Relaxed structures from a DFT study of these cases:
- Mo in place of one Al atom in the top plane of the Al-terminated Al3Ti(110) surface
- Mo in place of one Al atom 1.1 Å below the Al-terminated Al3Ti(110) surface
- Mo in place of one Al atom 4.0 Å below the Al-terminated Al3Ti(110) surface
- Mo in place of one Al atom 5.4 Å below the Al-terminated Al3Ti(110) surface

They can include metastable forms, forms that only their symmetry keeps from distorting, and reference structures, such as a clean host or a free molecule. Many lattices were held, and may come from another functional. Learned potentials proposed many of the starting structures, and made any amorphous part.

A slab (41 Al, 1 Mo and 12 Ti atoms), relaxed in rev-vdW-DF2 with the first 18 atoms held:
54
Lattice="9.1961 0 0 -4.0263 7.6053 0 0 0 24.3" pbc="T T F"
Al 4.598 0 5.5
Al 6.992 1.268 5.5
Al 0.191 2.535 5.5
Al 2.585 3.803 5.5
Al 4.979 5.07 5.5
Al -1.823 6.338 5.5
Ti 0 0 6.854
Al 2.394 1.268 6.854
Ti 4.789 2.535 6.854
Al -2.013 3.803 6.854
Ti 0.381 5.07 6.854
Al 2.776 6.338 6.854
Al 4.598 0 8.209
Al 6.992 1.268 8.209
Al 0.191 2.535 8.209
Al 2.585 3.803 8.209
Al 4.979 5.07 8.209
Al -1.823 6.338 8.209
Ti 2.394 1.267 9.63
Al 4.786 2.54 9.563
Ti 7.182 3.8 9.639
Al 0.381 5.07 9.57
Ti 2.777 6.34 9.638
Al -4.023 7.6 9.563
Al 6.993 1.267 10.933
Al 0.187 2.536 10.935
Al 2.581 3.807 10.935
Al 4.98 5.07 10.938
Al -1.817 6.332 10.936
Al 0.578 7.604 10.934
Al 2.395 1.266 12.303
Ti 4.779 2.537 12.257
Al 7.188 3.781 12.333
Ti 0.381 5.069 12.283
Al 2.772 6.356 12.332
Ti -4.017 7.602 12.257
Al 6.992 1.266 13.631
Al 2.59 3.812 13.636
Al 4.98 5.071 13.649
Al -1.828 6.326 13.637
Al 4.571 0.013 13.657
Al 0.216 2.519 13.659
Ti 2.397 1.266 15.001
Ti 7.169 3.69 15.079
Ti 2.795 6.452 15.079
Al 0.012 0.044 15.175
Al 4.782 2.49 15.176
Al 0.384 5.071 15.209
Mo 6.997 1.264 16.212
Al 2.593 3.787 16.295
Al 4.981 5.071 16.319
Al -1.827 6.351 16.296
Al 4.599 0.052 16.38
Al 0.196 2.484 16.379

A slab (41 Al, 1 Mo and 12 Ti atoms), relaxed in rev-vdW-DF2 with the first 18 atoms held:
54
Lattice="9.1961 0 0 -4.0263 7.6053 0 0 0 24.3" pbc="T T F"
Al 4.598 0 5.5
Al 6.992 1.268 5.5
Al 0.191 2.535 5.5
Al 2.585 3.803 5.5
Al 4.979 5.07 5.5
Al -1.823 6.338 5.5
Ti 0 0 6.854
Al 2.394 1.268 6.854
Ti 4.789 2.535 6.854
Al -2.013 3.803 6.854
Ti 0.381 5.07 6.854
Al 2.776 6.338 6.854
Al 4.598 0 8.209
Al 6.992 1.268 8.209
Al 0.191 2.535 8.209
Al 2.585 3.803 8.209
Al 4.979 5.07 8.209
Al -1.823 6.338 8.209
Al -0.001 0 9.575
Ti 2.394 1.267 9.635
Al 4.789 2.535 9.574
Ti -2.011 3.803 9.627
Al 0.381 5.07 9.559
Ti 2.774 6.336 9.628
Al 4.599 0.004 10.936
Al 6.992 1.266 10.933
Al 0.191 2.53 10.937
Al 2.589 3.799 10.937
Al 4.98 5.069 10.933
Al -1.827 6.339 10.936
Ti 0.019 0.008 12.297
Al 2.395 1.266 12.341
Ti 4.772 2.524 12.297
Al 7.155 3.785 12.305
Ti 0.382 5.069 12.258
Al 2.807 6.351 12.306
Al 6.995 1.265 13.644
Al 0.179 2.542 13.645
Al 2.586 3.817 13.645
Al 4.98 5.067 13.645
Al -1.824 6.32 13.642
Al 0.588 7.596 13.642
Ti 7.181 3.8 15.037
Mo 0.38 5.074 14.961
Ti 2.779 6.338 15.038
Ti 2.399 1.259 15.065
Al 0.034 0.014 15.257
Al 4.758 2.515 15.257
Al 6.996 1.267 16.314
Al 0.161 2.635 16.3
Al 2.519 3.882 16.3
Al 4.978 5.067 16.315
Al -1.758 6.252 16.302
Al 0.606 7.504 16.302

A slab (41 Al, 1 Mo and 12 Ti atoms), relaxed in rev-vdW-DF2 with the first 18 atoms held:
54
Lattice="9.1961 0 0 -4.0263 7.6053 0 0 0 24.3" pbc="T T F"
Al 4.598 0 5.5
Al 6.992 1.268 5.5
Al 0.191 2.535 5.5
Al 2.585 3.803 5.5
Al 4.979 5.07 5.5
Al -1.823 6.338 5.5
Ti 0 0 6.854
Al 2.394 1.268 6.854
Ti 4.789 2.535 6.854
Al -2.013 3.803 6.854
Ti 0.381 5.07 6.854
Al 2.776 6.338 6.854
Al 4.598 0 8.209
Al 6.992 1.268 8.209
Al 0.191 2.535 8.209
Al 2.585 3.803 8.209
Al 4.979 5.07 8.209
Al -1.823 6.338 8.209
Al 0.025 0.012 9.549
Al 0.357 5.057 9.549
Al 4.789 2.535 9.568
Ti 2.775 6.338 9.636
Ti 2.412 1.277 9.653
Ti 7.165 3.793 9.652
Al 7.009 1.239 10.941
Al 0.19 2.535 10.935
Al 2.568 3.832 10.941
Al 4.964 5.101 10.941
Al -1.823 6.338 10.935
Al 0.586 7.575 10.941
Ti 0.013 0.007 12.271
Al 2.413 1.277 12.332
Ti 4.788 2.535 12.274
Al 7.162 3.792 12.332
Ti 0.366 5.063 12.27
Mo 2.774 6.338 12.345
Al 0.189 2.535 13.64
Al -1.824 6.337 13.64
Al 7.013 1.231 13.665
Al 2.56 3.838 13.666
Al 4.96 5.109 13.665
Al 0.587 7.566 13.666
Ti 2.404 1.273 15.027
Ti 7.168 3.795 15.027
Ti 2.773 6.337 15.075
Al 0.007 0.004 15.244
Al 4.786 2.534 15.183
Al 0.369 5.064 15.244
Al 4.586 0.016 16.325
Al 6.98 1.283 16.325
Al 0.187 2.534 16.297
Al 2.591 3.785 16.325
Al 4.984 5.052 16.325
Al -1.826 6.337 16.298

A slab (41 Al, 1 Mo and 12 Ti atoms), relaxed in rev-vdW-DF2 with the first 18 atoms held:
54
Lattice="9.1961 0 0 -4.0263 7.6053 0 0 0 24.3" pbc="T T F"
Al 4.598 0 5.5
Al 6.992 1.268 5.5
Al 0.191 2.535 5.5
Al 2.585 3.803 5.5
Al 4.979 5.07 5.5
Al -1.823 6.338 5.5
Ti 0 0 6.854
Al 2.394 1.268 6.854
Ti 4.789 2.535 6.854
Al -2.013 3.803 6.854
Ti 0.381 5.07 6.854
Al 2.776 6.338 6.854
Al 4.598 0 8.209
Al 6.992 1.268 8.209
Al 0.191 2.535 8.209
Al 2.585 3.803 8.209
Al 4.979 5.07 8.209
Al -1.823 6.338 8.209
Al -0.024 0.056 9.575
Al 4.79 2.533 9.581
Al 0.407 5.013 9.574
Ti 2.776 6.338 9.628
Ti 2.358 1.312 9.658
Ti -1.976 3.758 9.658
Al 4.99 5.074 10.945
Al -1.822 6.337 10.937
Al 0.563 7.6 10.946
Al 6.983 1.263 10.952
Mo 0.192 2.534 10.961
Al 2.596 3.807 10.952
Ti -0.017 0.056 12.264
Al 2.367 1.316 12.34
Ti 4.79 2.536 12.299
Al -1.981 3.754 12.34
Ti 0.401 5.015 12.265
Al 2.777 6.337 12.333
Al -1.82 6.339 13.635
Al 6.963 1.272 13.68
Al 0.193 2.536 13.678
Al 2.619 3.8 13.681
Al 4.983 5.088 13.659
Al 0.573 7.59 13.66
Ti 2.411 1.263 15.065
Ti 7.17 3.808 15.065
Ti 2.777 6.338 15.063
Al 0.003 0.013 15.2
Al 4.791 2.535 15.219
Al 0.382 5.058 15.2
Al 7.001 1.259 16.332
Al 0.192 2.535 16.319
Al 2.58 3.811 16.333
Al 4.97 5.075 16.315
Al -1.821 6.338 16.289
Al 0.584 7.601 16.316
